Relaxed structures from a DFT study of interstitial H in amorphous InGaZnO4 of low density (5.53 g/cm³)

They can include metastable forms and reference structures, such as a clean host or a free molecule. Learned potentials proposed many of the starting structures, and made any amorphous part.

A periodic cell (Ga24HIn24O96Zn24, charge -1), relaxed in r2SCAN:
169
Lattice="13.1425 0 0 0 13.1425 0 0 0 13.1425" pbc="T T T"
O 3.739 0.075 0.042
Zn 5.366 4.377 0.086
O 5.496 10.747 0.243
Zn 7.55 2.107 0.271
Zn 10.056 7.076 0.326
O 11.293 1.085 0.357
O 11.914 7.438 0.381
O 3.576 5.084 0.599
O 11.313 4.288 0.796
Ga 6.658 12.105 0.864
O 4.231 7.841 1.019
Ga 8.419 9.671 0.991
In 11.78 9.752 1.103
O 2.799 10.311 1.097
O 7.074 8.367 1.18
Zn 2.396 3.536 1.266
In 12.855 5.636 1.305
O 0.892 13.031 1.278
Ga 2.427 8.484 1.406
Ga 5.409 9.245 1.381
O 6.2 5.423 1.477
O 8.093 11.31 1.569
Ga 12.264 0.297 1.676
O 9.959 8.925 1.674
In 9.466 4.132 1.824
O 9.047 6.193 1.802
Zn 3.959 0.585 1.886
Ga 4.502 6.169 1.921
O 8.123 2.392 2.112
O 11.678 11.703 2.084
O 5.919 0.017 2.249
O 3.753 2.441 2.212
Ga 7.263 6.767 2.201
O 0.268 9.433 2.339
In 1.57 11.327 2.346
O 0.964 4.006 2.503
O 1.192 6.635 2.55
H 2.603 8.593 2.998
O 12.175 1.532 3.059
O 11.789 6.794 3.078
O 5.64 9.899 3.096
O 3.623 5.158 3.329
O 3.34 12.456 3.328
O 5.4 7.01 3.39
In 9.972 7.806 3.404
Ga 0.168 7.909 3.428
In 6.937 1.553 3.535
Ga 3.939 3.354 3.757
O 10.207 3.972 3.755
O 7.934 7.503 3.811
Ga 1.574 5.29 3.886
In 5.304 11.757 3.856
O 0.719 11.845 4.133
In 10.44 1.931 4.154
In 0.224 2.8 4.194
In 11.845 11.359 4.199
Zn 6.213 8.584 4.448
O 10.853 9.567 4.35
O 5.573 2.949 4.49
Zn 11.377 5.38 4.514
Ga 4.121 6.521 4.745
O 2.358 3.396 4.775
O 6.135 0.227 4.937
O 13.14 4.76 4.891
O 10.813 13.035 4.889
O 8.577 1.55 5.019
In 2.278 12.904 5.104
O 2.329 6.433 5.163
O 0.207 8.243 5.233
O 10.3 6.848 5.389
Zn 8.355 6.621 5.581
O 4.522 8.183 5.585
O 0.913 1.276 5.759
O 11.643 2.422 5.846
O 5.291 10.868 5.775
Zn 9.128 12.882 5.864
O 3.596 1.283 6.014
Zn 6.067 4.169 6.041
In 11.466 8.546 6.035
O 7.982 11.433 5.955
O 4.937 5.612 6.147
Ga 5.409 1.349 6.209
O 7.945 4.886 6.339
O 7.276 8.125 6.288
Ga 2.272 2.494 6.397
Zn 8.41 2.871 6.409
Zn 1.478 7.433 6.53
In 3.695 9.8 6.55
O 2.596 11.538 6.544
In 12.11 0.455 6.634
O 12.338 11.431 6.628
Zn 8.122 9.731 6.913
Ga 6.438 11.772 6.89
O 6.526 2.561 7.028
In 5.641 7.238 7.261
Zn 0.932 10.878 7.337
O 9.955 9.421 7.351
Zn 11.628 3.332 7.527
O 5.569 0.072 7.627
O 1.928 9.137 7.553
O 10.101 13.037 7.629
O 9.57 3.198 7.955
O 2.179 3.288 7.967
O 11.999 8.055 7.997
Zn 10.846 11.196 7.998
O 4.648 8.788 8.286
O 7.007 10.71 8.335
In 8.243 5.017 8.433
O 1.477 6.699 8.381
O 12.182 1.481 8.527
O 12.443 4.656 8.557
Zn 1.27 4.82 8.739
Ga 10.276 8.115 8.678
O 6.552 6.223 8.8
O 9.872 6.294 8.835
O 1.189 11.777 9.025
In 9.706 1.401 9.051
Ga 5.937 0.938 9.205
Ga 0.145 7.648 9.198
O 5.051 2.584 9.54
In 2.829 8.711 9.516
O 7.696 0.842 9.648
Zn 3.093 2.773 9.636
In 5.773 9.931 9.716
O 11.452 10.688 9.714
Ga 11.344 5.46 9.763
In 2.969 12.352 9.89
Ga 0.105 1.272 10.006
O 9.451 8.858 10.085
O 1.998 1.198 10.2
O 7.743 4.053 10.249
O 0.876 8.923 10.346
O 3.89 10.431 10.339
Zn 5.516 6.728 10.418
O 4.872 13.114 10.393
O 2.233 4.368 10.502
O 12.28 6.852 10.514
O 3.648 7.21 10.628
Ga 6.001 3.628 10.694
In 0.173 10.989 10.705
O 6.521 8.387 10.852
O 10.484 4.414 10.952
O 10.009 1.428 11.076
O 12.787 2.754 11.082
Ga 10.318 10.226 11.17
Zn 8.336 0.065 11.3
Ga 8.243 8.126 11.298
O 12.873 13.081 11.271
O 5.318 5.131 11.429
Ga 8.803 4.754 11.592
O 9.632 11.864 11.613
O 2.009 11.699 11.719
Ga 1.071 3.661 11.757
O 8.759 6.528 12.038
Zn 11.054 13.071 11.96
Zn 5.133 0.863 12.125
In 2.71 6.16 12.117
Zn 13.105 7.911 12.067
O 11.974 10.028 12.205
O 5.911 2.682 12.375
In 11.054 2.875 12.356
O 9.039 9.331 12.435
In 1.644 0.46 12.55
O 7.029 0.282 12.742
O 0.849 5.204 12.706
Zn 3.645 11.168 12.714
O 1.892 2.475 12.884
O 8.839 3.53 12.966
O 1.691 7.827 12.996

A periodic cell (Ga24HIn24O96Zn24, charge -1), relaxed in HSE06:
169
Lattice="13.1425 0 0 0 13.1425 0 0 0 13.1425" pbc="T T T"
O 3.732 0.103 0.074
Zn 5.361 4.407 0.061
Zn 7.545 2.122 0.283
Zn 10.061 7.051 0.337
O 5.486 10.768 0.286
O 11.3 1.092 0.352
O 11.915 7.416 0.38
O 3.576 5.115 0.576
O 11.318 4.277 0.796
Ga 6.662 12.118 0.896
O 4.237 7.877 1.032
Ga 8.428 9.677 0.99
In 11.77 9.766 1.109
O 2.754 10.326 1.134
Zn 2.403 3.542 1.245
O 7.083 8.382 1.194
In 12.854 5.626 1.283
O 0.872 13.024 1.276
Ga 2.43 8.494 1.385
Ga 5.426 9.258 1.41
O 6.191 5.451 1.457
O 8.101 11.312 1.567
Ga 12.252 0.307 1.682
O 9.965 8.932 1.677
In 9.476 4.119 1.823
O 9.039 6.166 1.788
Zn 3.962 0.599 1.923
Ga 4.503 6.192 1.908
O 8.106 2.412 2.122
O 11.669 11.711 2.089
O 3.757 2.46 2.2
Ga 7.276 6.765 2.184
O 5.922 0.021 2.276
O 0.224 9.447 2.364
In 1.53 11.336 2.367
O 0.975 3.991 2.493
O 1.141 6.612 2.547
H 2.551 8.545 2.981
O 12.168 1.534 3.069
O 11.755 6.811 3.076
O 5.654 9.928 3.114
O 3.617 5.181 3.304
O 3.332 12.46 3.35
O 5.397 7.02 3.382
In 9.97 7.836 3.415
Ga 0.146 7.903 3.418
In 6.942 1.571 3.551
Ga 3.949 3.383 3.731
O 10.214 3.956 3.744
O 7.947 7.488 3.794
Ga 1.566 5.286 3.871
In 5.294 11.774 3.882
O 0.695 11.858 4.14
In 10.456 1.936 4.188
In 0.243 2.794 4.17
In 11.829 11.364 4.196
O 5.586 2.985 4.441
Zn 6.214 8.578 4.437
O 10.835 9.585 4.382
Zn 11.376 5.381 4.489
Ga 4.11 6.535 4.728
O 2.378 3.398 4.758
O 6.131 0.247 4.937
O 13.136 4.738 4.861
O 10.817 13.031 4.899
O 8.587 1.557 5.019
O 2.322 6.434 5.141
In 2.266 12.903 5.112
O 0.179 8.225 5.225
O 10.298 6.853 5.385
Zn 8.359 6.613 5.569
O 4.514 8.194 5.568
O 0.924 1.29 5.731
O 5.272 10.895 5.796
O 11.648 2.407 5.867
Zn 9.132 12.883 5.872
O 3.599 1.271 6.025
Zn 6.068 4.175 6
In 11.456 8.53 6.039
O 7.976 11.441 5.97
O 4.939 5.623 6.116
Ga 5.405 1.327 6.234
O 7.275 8.124 6.267
Ga 2.286 2.499 6.375
Zn 8.393 2.868 6.423
O 7.945 4.886 6.352
Zn 1.468 7.428 6.514
O 2.587 11.514 6.509
In 12.112 0.455 6.639
In 3.699 9.793 6.552
O 12.351 11.459 6.655
Zn 8.132 9.726 6.904
Ga 6.439 11.756 6.912
O 6.504 2.571 7.002
In 5.65 7.225 7.227
O 9.958 9.412 7.364
Zn 0.947 10.882 7.353
O 1.941 9.127 7.542
O 5.595 0.068 7.648
Zn 11.619 3.296 7.567
O 10.099 13.043 7.646
O 2.201 3.297 7.94
O 9.554 3.175 7.974
O 11.997 8.057 7.996
Zn 10.867 11.199 8.014
O 4.65 8.737 8.263
O 6.998 10.681 8.337
In 8.24 5.026 8.435
O 1.462 6.697 8.369
O 12.215 1.461 8.524
O 12.437 4.646 8.566
Zn 1.268 4.813 8.723
Ga 10.282 8.11 8.686
O 6.55 6.222 8.771
O 9.872 6.29 8.836
O 1.21 11.767 9.047
In 9.672 1.385 9.059
Ga 5.932 0.915 9.239
Ga 0.144 7.649 9.192
In 2.826 8.696 9.491
O 5.066 2.568 9.55
Zn 3.097 2.772 9.612
O 7.689 0.821 9.676
In 5.763 9.878 9.685
O 11.47 10.69 9.734
Ga 11.346 5.461 9.764
In 2.975 12.345 9.916
Ga 0.122 1.258 10.008
O 9.481 8.846 10.105
O 2.007 1.191 10.19
O 7.753 4.07 10.248
O 3.885 10.426 10.219
O 0.882 8.922 10.331
Zn 5.506 6.72 10.392
O 4.861 13.114 10.423
O 2.224 4.358 10.489
O 12.28 6.856 10.504
O 3.633 7.211 10.626
Ga 6.017 3.619 10.69
In 0.192 10.982 10.709
O 6.535 8.376 10.834
O 10.498 4.423 10.966
O 10.018 1.426 11.067
O 12.79 2.733 11.09
Ga 10.333 10.224 11.178
Zn 8.341 0.048 11.33
Ga 8.252 8.128 11.303
O 12.9 13.067 11.277
O 5.327 5.122 11.399
Ga 8.816 4.754 11.595
O 9.656 11.862 11.617
Ga 1.076 3.647 11.745
O 2.037 11.701 11.736
Zn 11.073 13.082 11.95
O 8.767 6.528 12.031
Zn 5.134 0.873 12.148
In 2.69 6.165 12.104
Zn 13.09 7.922 12.066
O 11.988 10.015 12.219
O 5.919 2.694 12.377
In 11.059 2.873 12.352
O 9.031 9.344 12.434
In 1.639 0.456 12.563
O 0.857 5.187 12.698
O 7.03 0.284 12.766
Zn 3.638 11.225 12.813
O 1.888 2.463 12.873
O 8.854 3.528 12.964
O 1.688 7.823 12.992

A periodic cell (Ga24HIn24O96Zn24, charge -1), relaxed in r2SCAN:
169
Lattice="13.1425 0 0 0 13.1425 0 0 0 13.1425" pbc="T T T"
O 3.759 0.138 0.034
Zn 5.366 4.368 0.154
O 5.694 10.821 0.152
Zn 7.559 2.155 0.286
O 11.295 1.02 0.392
Zn 10.084 7.079 0.444
O 11.978 7.404 0.439
O 3.548 5.068 0.591
Ga 2.393 8.677 0.775
O 11.284 4.225 0.859
Ga 6.774 12.152 0.897
In 11.954 9.64 1.06
Ga 8.402 9.699 1.076
O 3.345 10.301 1.136
O 4.075 7.88 1.16
O 6.973 8.454 1.228
Zn 2.396 3.545 1.288
O 0.961 13.077 1.295
Ga 5.247 9.408 1.395
O 0.903 9.579 1.399
O 6.127 5.504 1.473
In 12.82 5.524 1.455
O 9.993 8.879 1.639
Ga 12.3 0.218 1.691
O 8.159 11.352 1.698
O 8.977 6.198 1.847
Zn 4.014 0.625 1.88
In 9.429 4.156 1.88
Ga 4.41 6.198 1.946
O 8.086 2.447 2.131
O 11.806 11.598 2.116
O 3.751 2.468 2.233
Ga 7.198 6.842 2.205
In 1.748 11.349 2.189
O 5.955 0.057 2.257
O 0.96 4.054 2.525
O 1.167 6.744 2.63
H 12.438 9.139 3.01
O 12.22 1.489 3.064
O 11.659 6.597 3.091
O 5.599 9.944 3.133
O 3.367 12.477 3.298
O 3.568 5.165 3.352
O 5.35 7.019 3.42
In 9.942 7.851 3.443
Ga 13.1 7.792 3.514
In 6.938 1.594 3.564
Ga 3.912 3.364 3.793
O 10.18 3.903 3.8
O 7.892 7.553 3.821
Ga 1.559 5.33 3.937
In 5.344 11.806 3.878
In 10.46 1.863 4.139
O 0.824 11.589 4.061
In 0.21 2.798 4.215
In 11.887 11.267 4.221
O 5.553 2.984 4.519
Zn 6.182 8.611 4.45
O 10.632 9.629 4.524
Zn 11.293 5.316 4.606
O 2.322 3.39 4.802
Ga 4.112 6.534 4.785
O 13.111 4.756 4.907
O 10.844 12.978 4.876
O 6.144 0.269 4.953
O 8.595 1.522 5.024
In 2.239 12.829 5.063
O 2.324 6.454 5.207
O 0.076 8.103 5.32
O 10.238 6.836 5.406
Zn 8.289 6.634 5.584
O 4.486 8.221 5.599
O 0.901 1.214 5.737
O 11.65 2.383 5.84
O 5.265 10.931 5.801
Zn 9.148 12.833 5.837
O 3.58 1.261 5.97
O 7.943 11.442 5.962
Zn 6.053 4.196 6.085
In 11.364 8.537 6.117
Ga 5.383 1.367 6.216
O 4.926 5.642 6.19
O 7.945 4.872 6.331
O 7.236 8.15 6.297
Ga 2.249 2.434 6.403
Zn 8.401 2.856 6.4
In 12.107 0.416 6.64
Zn 1.438 7.433 6.57
In 3.679 9.855 6.562
O 12.35 11.402 6.636
O 2.576 11.594 6.612
Zn 8.101 9.746 6.914
Ga 6.424 11.796 6.933
O 6.509 2.569 7.046
In 5.596 7.301 7.288
Zn 0.929 10.877 7.41
Zn 11.603 3.291 7.512
O 1.935 9.14 7.539
O 9.893 9.414 7.456
O 5.54 0.101 7.644
O 10.098 13.021 7.621
O 2.139 3.248 7.973
O 9.552 3.183 7.965
O 11.949 8.024 8.049
Zn 10.833 11.188 8.028
O 4.668 8.914 8.29
In 8.247 4.999 8.429
O 1.428 6.688 8.395
O 7.028 10.76 8.376
O 12.167 1.456 8.535
O 12.418 4.605 8.537
Zn 1.233 4.814 8.675
O 6.569 6.218 8.743
Ga 10.252 8.112 8.77
O 9.855 6.279 8.868
In 9.727 1.376 9.058
O 1.176 11.814 9.079
Ga 5.919 1.006 9.194
Ga 0.145 7.707 9.221
In 2.854 8.759 9.537
O 7.673 0.956 9.644
O 5.024 2.647 9.556
Zn 3.063 2.767 9.646
Ga 11.33 5.419 9.737
O 11.455 10.659 9.716
In 5.816 9.965 9.768
In 2.958 12.365 9.923
Ga 0.084 1.269 10.025
O 1.984 1.216 10.242
O 9.495 8.819 10.216
O 0.906 9.025 10.232
O 7.695 4.182 10.316
O 4.861 0.028 10.396
Zn 5.62 6.717 10.361
O 3.75 7.146 10.372
O 2.189 4.37 10.527
O 12.306 6.786 10.485
O 3.946 10.46 10.46
Ga 5.971 3.679 10.723
In 0.151 10.974 10.766
O 6.544 8.374 10.852
O 10.492 4.443 11.004
O 10.009 1.461 11.09
O 12.747 2.764 11.085
Ga 10.281 10.288 11.193
Zn 8.301 0.16 11.287
O 12.879 13.097 11.3
Ga 8.237 8.183 11.427
O 9.58 11.951 11.431
O 5.184 5.163 11.453
Ga 8.823 4.819 11.64
Ga 0.986 3.7 11.795
O 2.035 11.7 11.788
In 2.982 5.955 11.871
Zn 11.041 13.034 11.977
Zn 5.171 0.894 12.13
O 8.782 6.581 12.142
Zn 0.083 7.161 12.137
O 11.849 10.312 12.27
O 5.907 2.731 12.388
In 11.023 2.847 12.396
In 1.647 0.497 12.542
O 1.906 7.689 12.494
O 8.914 9.512 12.472
Zn 3.837 11.271 12.601
O 0.733 5.254 12.726
O 7.062 0.352 12.773
O 1.831 2.525 12.909
O 8.831 3.57 12.992

A periodic cell (Ga24HIn24O96Zn24, charge -1), relaxed in HSE06:
169
Lattice="13.1425 0 0 0 13.1425 0 0 0 13.1425" pbc="T T T"
O 3.754 0.162 0.053
Zn 5.356 4.401 0.124
O 5.674 10.832 0.187
Zn 7.549 2.165 0.294
O 11.311 1.027 0.39
O 11.97 7.395 0.447
Zn 10.075 7.073 0.451
O 3.543 5.091 0.57
Ga 2.378 8.683 0.788
O 11.281 4.216 0.854
Ga 6.768 12.159 0.92
In 11.953 9.634 1.064
Ga 8.401 9.699 1.071
O 4.06 7.904 1.192
O 6.968 8.466 1.242
O 3.316 10.31 1.161
Zn 2.397 3.553 1.271
O 0.951 13.06 1.291
O 6.115 5.53 1.449
In 12.811 5.513 1.449
Ga 5.242 9.416 1.42
O 0.891 9.568 1.437
O 9.99 8.883 1.647
Ga 12.297 0.222 1.698
O 8.16 11.35 1.686
O 8.962 6.17 1.824
Zn 4.01 0.63 1.905
In 9.433 4.143 1.874
Ga 4.41 6.212 1.937
O 8.059 2.472 2.136
O 11.801 11.6 2.118
O 3.738 2.475 2.228
Ga 7.207 6.84 2.187
In 1.726 11.346 2.206
O 5.954 0.06 2.278
O 0.958 4.053 2.515
O 1.135 6.732 2.626
H 12.404 9.138 3.019
O 12.222 1.489 3.076
O 11.635 6.602 3.082
O 5.605 9.971 3.145
O 3.562 5.179 3.332
O 3.358 12.478 3.317
O 5.355 7.014 3.418
Ga 13.08 7.784 3.507
In 9.948 7.875 3.45
In 6.94 1.609 3.574
Ga 3.915 3.382 3.773
O 10.189 3.885 3.782
O 7.91 7.542 3.801
Ga 1.554 5.332 3.921
In 5.331 11.822 3.899
O 0.802 11.608 4.059
In 10.479 1.867 4.168
In 0.227 2.798 4.199
In 11.876 11.278 4.215
Zn 6.186 8.604 4.43
O 5.56 3.013 4.476
O 10.645 9.635 4.543
Zn 11.29 5.311 4.584
O 2.333 3.387 4.788
Ga 4.108 6.544 4.774
O 6.14 0.287 4.949
O 13.111 4.744 4.88
O 10.851 12.979 4.886
O 8.606 1.532 5.018
In 2.224 12.831 5.063
O 2.323 6.459 5.184
O 0.06 8.092 5.311
O 10.242 6.843 5.399
Zn 8.297 6.632 5.569
O 4.487 8.23 5.582
O 0.911 1.226 5.72
O 5.255 10.954 5.816
Zn 9.152 12.843 5.846
O 11.66 2.376 5.854
O 3.585 1.254 5.983
Zn 6.056 4.202 6.045
O 7.946 11.453 5.984
In 11.363 8.52 6.119
Ga 5.382 1.349 6.236
O 4.929 5.653 6.17
O 7.947 4.878 6.343
O 7.241 8.151 6.278
Ga 2.26 2.437 6.388
Zn 8.386 2.854 6.411
In 12.111 0.421 6.645
Zn 1.436 7.432 6.556
In 3.688 9.847 6.556
O 2.573 11.569 6.569
O 12.364 11.434 6.659
Zn 8.112 9.744 6.912
O 6.493 2.579 7.019
Ga 6.428 11.782 6.952
In 5.61 7.297 7.257
Zn 0.948 10.882 7.417
Zn 11.593 3.258 7.549
O 1.954 9.133 7.531
O 9.902 9.406 7.459
O 10.1 13.035 7.635
O 5.568 0.1 7.66
O 9.537 3.167 7.98
O 2.159 3.257 7.953
Zn 10.854 11.192 8.035
O 11.953 8.039 8.052
O 4.671 8.878 8.269
In 8.243 5.014 8.429
O 1.416 6.682 8.378
O 7.015 10.735 8.381
O 12.197 1.443 8.534
O 12.41 4.599 8.542
Zn 1.227 4.808 8.662
O 6.565 6.224 8.72
Ga 10.261 8.113 8.774
O 9.857 6.281 8.865
In 9.696 1.367 9.065
O 1.207 11.792 9.098
Ga 5.915 0.985 9.223
Ga 0.151 7.701 9.216
In 2.853 8.764 9.517
O 5.034 2.631 9.564
Zn 3.062 2.771 9.633
O 7.669 0.932 9.669
Ga 11.33 5.42 9.738
In 5.803 9.922 9.746
O 11.46 10.685 9.736
Ga 0.093 1.262 10.032
In 2.963 12.36 9.953
O 1.988 1.213 10.238
O 9.522 8.815 10.227
O 0.915 9.021 10.217
O 7.694 4.2 10.31
Zn 5.604 6.717 10.337
O 4.851 0.029 10.418
O 3.737 7.171 10.391
O 3.945 10.456 10.394
O 2.182 4.373 10.531
O 12.314 6.782 10.476
Ga 5.977 3.677 10.716
O 6.563 8.365 10.832
In 0.163 10.965 10.763
O 10.498 4.439 11.001
O 10.022 1.448 11.079
O 12.748 2.75 11.095
Ga 10.298 10.284 11.209
Zn 8.309 0.135 11.312
O 12.9 13.084 11.301
O 5.171 5.157 11.419
Ga 8.25 8.175 11.416
O 9.592 11.937 11.481
Ga 8.833 4.81 11.637
Ga 0.984 3.695 11.793
O 2.053 11.707 11.8
In 2.962 5.966 11.862
Zn 11.06 13.037 11.977
Zn 5.171 0.907 12.146
O 8.79 6.573 12.125
Zn 0.07 7.151 12.145
O 11.872 10.285 12.274
O 5.913 2.747 12.385
In 11.024 2.841 12.392
O 1.894 7.684 12.517
O 8.921 9.489 12.476
In 1.644 0.494 12.553
O 0.722 5.243 12.727
Zn 3.829 11.306 12.661
O 7.059 0.352 12.791
O 1.821 2.516 12.903
O 8.845 3.557 12.982

A periodic cell (Ga24HIn24O96Zn24, charge -1), relaxed in r2SCAN:
169
Lattice="13.1425 0 0 0 13.1425 0 0 0 13.1425" pbc="T T T"
Zn 5.337 4.355 0.081
O 3.684 0.085 0.158
O 11.471 1.154 0.328
Zn 7.59 2.114 0.331
Zn 10.138 7.035 0.326
O 11.988 7.474 0.359
O 5.376 10.781 0.412
O 3.58 5.141 0.556
O 11.352 4.384 0.737
Ga 2.329 8.339 1.035
Ga 8.416 9.671 1.016
Ga 6.611 12.117 0.972
In 11.768 9.865 1.062
Zn 2.326 3.665 1.238
O 4.163 7.904 1.169
O 7.048 8.386 1.237
O 2.583 10.152 1.201
In 12.931 5.731 1.287
O 0.904 12.89 1.342
O 6.222 5.454 1.387
Ga 5.405 9.265 1.511
O 9.989 8.889 1.604
Ga 12.316 0.294 1.706
O 8.005 11.259 1.684
In 9.56 4.127 1.832
O 9.103 6.189 1.821
Ga 4.521 6.173 1.884
Zn 3.813 0.629 2.012
O 11.451 11.796 1.972
O 3.682 2.52 2.15
O 8.235 2.347 2.167
Ga 7.291 6.75 2.205
O 1.427 7.229 2.241
O 5.856 0.057 2.317
O 0.965 4.317 2.537
O 13.114 9.687 2.629
In 1.624 11.252 2.667
O 12.157 1.598 3.029
O 11.991 6.757 3.071
O 5.546 9.915 3.244
O 3.65 5.189 3.312
O 5.498 6.975 3.339
In 10.07 7.761 3.35
Ga 0.264 8.033 3.43
O 3.261 12.563 3.478
In 6.935 1.561 3.561
H 3.383 9.462 3.633
Ga 3.99 3.374 3.7
O 10.315 3.963 3.752
O 8.012 7.497 3.796
In 5.213 11.835 3.947
In 11.75 11.309 4.04
In 10.376 1.879 4.104
Ga 1.649 5.14 4.092
O 2.616 9.782 4.133
O 0.497 12.127 4.158
In 0.139 2.73 4.327
O 5.643 3.054 4.368
Zn 6.344 8.532 4.428
O 10.664 9.587 4.371
Zn 11.468 5.377 4.535
Ga 4.18 6.508 4.692
O 2.409 3.413 4.756
O 10.724 12.973 4.846
O 6.113 0.28 4.996
O 8.553 1.529 5.033
O 0.045 4.689 5.05
O 2.326 6.555 5.036
O 0.128 8.223 5.242
O 10.365 6.84 5.329
O 4.638 8.147 5.502
In 2.186 12.667 5.461
Zn 8.43 6.587 5.562
O 0.909 1.33 5.816
O 11.571 2.35 5.837
Zn 9.039 12.802 5.827
O 4.939 11.119 5.927
O 7.803 11.396 5.902
Zn 6.098 4.176 5.975
In 11.411 8.63 6.029
O 3.609 1.261 6.115
O 4.895 5.571 6.117
In 3.474 9.717 6.142
Ga 5.407 1.316 6.34
O 7.981 4.861 6.313
O 7.32 8.065 6.284
Ga 2.301 2.484 6.398
Zn 8.417 2.834 6.426
Zn 1.399 7.439 6.473
In 12.058 0.373 6.575
O 12.291 11.378 6.682
Zn 8.089 9.721 6.867
O 6.521 2.596 7.017
Ga 6.331 11.715 6.97
In 5.633 7.21 7.221
Zn 1.003 11.036 7.261
O 1.902 9.238 7.398
O 9.896 9.422 7.386
Zn 11.613 3.246 7.54
O 10.017 13.005 7.597
O 5.593 0.067 7.753
O 2.233 3.358 7.934
O 9.551 3.154 7.994
O 11.931 8.017 7.956
Zn 10.803 11.193 8.013
O 4.609 8.752 8.153
O 1.456 6.728 8.291
O 7.007 10.653 8.341
In 8.229 4.954 8.426
O 12.156 1.406 8.508
O 12.427 4.627 8.507
Zn 1.244 4.832 8.681
O 6.538 6.144 8.731
Ga 10.223 8.082 8.667
O 9.84 6.263 8.825
O 1.286 11.809 8.992
In 9.708 1.335 9.073
Ga 0.108 7.651 9.124
Ga 5.954 0.883 9.351
In 2.819 8.714 9.368
O 5.064 2.541 9.569
Zn 3.106 2.764 9.586
In 5.724 9.8 9.635
Ga 11.333 5.434 9.717
O 11.422 10.78 9.741
O 7.716 0.817 9.757
Ga 0.135 1.255 9.965
In 3.02 12.349 9.989
O 2.022 1.209 10.181
O 9.539 8.809 10.153
O 0.851 8.983 10.159
O 3.868 10.405 10.197
O 7.709 4.102 10.308
Zn 5.527 6.653 10.328
O 3.673 7.169 10.419
O 2.201 4.349 10.476
O 12.32 6.801 10.46
In 0.195 10.999 10.639
O 4.896 13.101 10.552
Ga 5.985 3.604 10.722
O 6.54 8.301 10.793
O 10.477 4.422 10.938
O 12.783 2.761 11.002
O 10.038 1.429 11.1
Ga 10.317 10.255 11.186
Ga 8.25 8.133 11.323
O 12.927 13.072 11.252
Zn 8.373 0.068 11.415
O 5.169 5.085 11.388
Ga 8.817 4.769 11.624
O 9.696 11.891 11.734
Ga 1.052 3.618 11.753
O 2.028 11.667 11.767
In 2.785 6.021 11.879
Zn 13.07 7.931 11.955
Zn 11.123 13.105 11.988
O 8.795 6.547 12.082
O 12.009 9.974 12.16
Zn 5.12 0.856 12.275
In 11.092 2.907 12.341
O 5.937 2.677 12.42
O 8.922 9.442 12.414
O 1.782 7.807 12.54
In 1.584 0.423 12.632
O 0.935 5.15 12.743
O 7.038 0.277 12.845
O 1.806 2.452 12.944
O 8.867 3.538 12.996
Zn 3.524 11.198 12.964
